Relaxed structures from a DFT study of cleavage through a sheet of Ga on Cu sites in the (111) plane of Cu (Fm-3m); 4.52 Ga per nm² or 1 per 4 primitive cells of the plane, neutral cell, cut between atomic planes 2.06 Å apart

They can include metastable forms, forms that only their symmetry keeps from distorting, and reference structures, such as a clean host or a free molecule. Many lattices were held, and may come from another functional. Learned potentials proposed many of the starting structures, and made any amorphous part.

A slab (27 Cu and 1 Ga atoms), relaxed in r2SCAN with the first 4 atoms held:
28
Lattice="5.0534 0 0 2.5267 4.3764 0 0 0 24.9" pbc="T T F"
Cu 1.264 0.728 12.439
Cu 3.79 0.728 12.439
Cu 2.527 2.916 12.439
Cu 5.054 2.916 12.439
Cu 1.264 0.728 6.299
Cu 3.79 0.729 6.296
Cu 2.528 2.916 6.296
Cu 5.053 2.916 6.296
Cu 2.527 1.458 8.338
Cu 5.054 1.458 8.338
Cu 3.79 3.646 8.338
Cu 6.317 3.646 8.338
Cu 1.264 2.186 10.389
Cu 3.79 2.187 10.387
Cu 2.528 4.376 10.389
Cu 5.053 4.376 10.389
Cu 2.527 1.458 14.505
Cu 5.054 1.458 14.505
Cu 3.79 3.646 14.505
Cu 6.317 3.646 14.496
Cu 1.264 2.189 16.557
Cu 3.79 2.187 16.555
Cu 2.526 4.374 16.557
Cu 5.055 4.374 16.557
Cu 3.79 0.728 18.614
Cu 2.527 2.916 18.614
Cu 5.054 2.916 18.614
Ga 1.264 0.728 18.779

A periodic cell of the crystal with a sheet of the guest (Cu27Ga), relaxed in r2SCAN with its height free:
{"group": "R-3m", "cell": {"a": 5.053, "c": 43.642}, "sites": [["Cu", "6c", 0, 0, 0.1431], ["Cu", "6c", 0, 0, 0.285], ["Cu", "6c", 0, 0, 0.4291], ["Cu", "9e", 0, 0.5, 0], ["Cu", "18h", 0, 0.5, 0.857], ["Cu", "18h", 0.0002, 0.5001, 0.5709], ["Cu", "18h", 0.0016, 0.5008, 0.2849], ["Ga", "3a", 0, 0, 0]]}
